Relaxed point defects in Cd5TeSe4 (P3m1)

Each is one defect in a periodic cell, named by the atoms that it adds and removes. Nearby atoms may have rearranged, and its site needn't be the most stable one. Unless it was free, the lattice is the bulk crystal's, which may come from another functional.

One interstitial S atom (Cd40SSe32Te8, charge -2), loosely relaxed in r2SCAN+rVV10:
81
Lattice="8.7477 0 0 4.3739 7.5757 0 0 0 35.7115" pbc="T T T"
Cd 6.664 3.87 0.166
Se 8.844 2.543 0.919
Se 4.401 2.556 0.904
Se 10.97 6.348 0.936
Se 6.611 6.409 0.917
Cd 4.319 2.484 3.502
Cd 8.723 2.486 3.517
Cd 6.523 6.293 3.516
Cd 10.891 6.278 3.535
Se 6.54 3.77 4.358
Se 10.917 3.772 4.394
Se 8.728 7.562 4.393
Se 13.1 7.557 4.39
Cd 0.054 0.042 7.008
Cd 4.419 0.043 7.01
Cd 2.237 3.824 7.01
Cd 6.609 3.827 6.981
Se 4.409 2.553 7.844
Se 8.776 2.553 7.842
Se 6.593 6.333 7.843
Se 10.967 6.34 7.832
Cd 4.341 2.502 10.484
Cd 8.725 2.503 10.483
Cd 6.534 6.296 10.484
Cd 10.909 6.294 10.465
Se 6.548 3.779 11.272
Se 10.924 3.79 11.295
Se 8.743 7.566 11.295
Se 13.106 7.567 11.292
Cd 6.595 3.819 13.928
Cd 4.45 0.02 13.957
Cd 8.759 0.024 13.957
Cd 10.976 3.872 13.957
Se 4.392 2.549 14.699
Se 8.775 2.555 14.69
Se 6.589 6.336 14.682
Se 10.963 6.344 14.854
Cd 4.343 2.499 17.366
Cd 8.718 2.503 17.36
Cd 6.538 6.281 17.352
Cd 10.902 6.283 17.597
Se 6.542 3.772 18.145
Se 0.034 0.01 18.157
Se 4.31 0.012 18.184
Se 2.17 3.717 18.189
Cd 6.472 3.735 20.83
Cd 0.118 0.067 20.875
Cd 4.269 0.101 20.909
Cd 2.217 3.659 20.918
Se 10.925 6.312 21.042
Se 8.679 2.546 21.69
Se 6.549 6.235 21.69
Se 4.362 2.518 21.867
Cd 11.192 6.48 23.612
Cd 8.617 2.601 24.43
Cd 6.576 6.108 24.419
Cd 3.849 2.207 24.802
Te 10.763 4.188 25.096
Te 8.998 7.206 25.126
Te 4.358 7.543 25.227
Te 6.304 3.613 25.608
S 2.375 1.371 27.087
Cd 0.293 0.173 28.208
Cd 4.331 0.174 28.218
Cd 2.301 3.674 28.192
Cd 6.679 3.879 28.417
Se 11.006 6.353 28.871
Se 4.567 2.649 29.4
Se 8.756 2.605 29.357
Se 6.635 6.298 29.385
Cd 10.94 6.315 31.454
Cd 4.183 2.402 31.919
Cd 8.589 2.505 31.906
Cd 6.472 6.09 31.93
Te 10.813 3.89 32.917
Te 8.758 7.403 32.919
Te 13.055 7.513 32.957
Te 6.409 3.634 33.17
Cd 0.031 0.04 35.703
Cd 4.471 0.061 35.665
Cd 2.269 3.87 35.667

One interstitial S atom (Cd40SSe32Te8, charge -1, atomic moments summing to 0.7 μB), loosely relaxed in r2SCAN+rVV10:
81
Lattice="8.7477 0 0 4.3739 7.5757 0 0 0 35.7115" pbc="T T T"
Cd 0.041 0.038 0.012
Cd 6.649 3.849 0.132
Se 4.397 2.549 0.871
Se 8.826 2.541 0.907
Se 10.971 6.344 0.907
Se 6.607 6.382 0.902
Cd 4.337 2.496 3.488
Cd 8.731 2.493 3.521
Cd 6.535 6.296 3.517
Cd 10.902 6.285 3.523
Se 6.549 3.775 4.347
Se 2.182 3.777 4.37
Se 8.739 7.572 4.368
Se 13.109 7.561 4.369
Cd 0.054 0.042 6.994
Cd 4.423 0.045 6.994
Cd 2.239 3.828 6.995
Cd 6.61 3.827 6.977
Se 4.409 2.554 7.833
Se 8.78 2.553 7.827
Se 6.596 6.337 7.827
Se 10.968 6.341 7.825
Cd 4.342 2.502 10.471
Cd 8.723 2.5 10.465
Cd 6.531 6.295 10.466
Cd 10.909 6.294 10.459
Se 6.55 3.78 11.271
Se 10.921 3.785 11.288
Se 8.739 7.564 11.288
Se 13.108 7.567 11.298
Cd 4.426 0.012 13.937
Cd 6.594 3.82 13.915
Cd 10.957 3.845 13.938
Cd 0.021 0.027 13.952
Se 4.386 2.541 14.696
Se 8.76 2.55 14.733
Se 6.581 6.326 14.727
Se 10.953 6.332 14.817
Cd 4.324 2.49 17.338
Cd 8.689 2.51 17.39
Cd 6.525 6.262 17.384
Cd 10.882 6.274 17.509
Se 4.311 0.004 18.205
Se 2.161 3.726 18.208
Se 6.503 3.755 18.215
Se 4.374 7.572 18.155
Cd 0.064 0.044 20.828
Cd 4.256 0.098 20.886
Cd 2.206 3.652 20.893
Cd 6.406 3.711 20.888
Se 10.891 6.295 21.172
Se 8.654 2.531 21.67
Se 6.515 6.238 21.68
Se 4.29 2.478 21.972
Cd 11.197 6.499 23.708
Cd 8.568 2.62 24.349
Cd 6.529 6.09 24.355
Cd 3.827 2.183 24.844
Te 10.65 4.23 25.243
Te 0.011 0.018 25.264
Te 8.959 7.065 25.297
Te 6.247 3.59 25.535
S 2.516 1.425 27.027
Cd 0.234 0.119 28.181
Cd 4.396 0.202 28.335
Cd 2.354 3.71 28.269
Cd 6.693 3.862 28.347
Se 11.025 6.36 28.945
Se 8.795 2.574 29.244
Se 6.64 6.312 29.273
Se 4.602 2.681 29.441
Cd 10.979 6.33 31.544
Cd 8.671 2.498 31.833
Cd 6.508 6.178 31.86
Cd 4.288 2.461 31.994
Te 10.856 3.88 32.908
Te 8.781 7.442 32.909
Te 4.356 7.543 32.949
Te 6.531 3.717 33.096
Cd 4.452 0.042 35.68
Cd 2.246 3.856 35.681
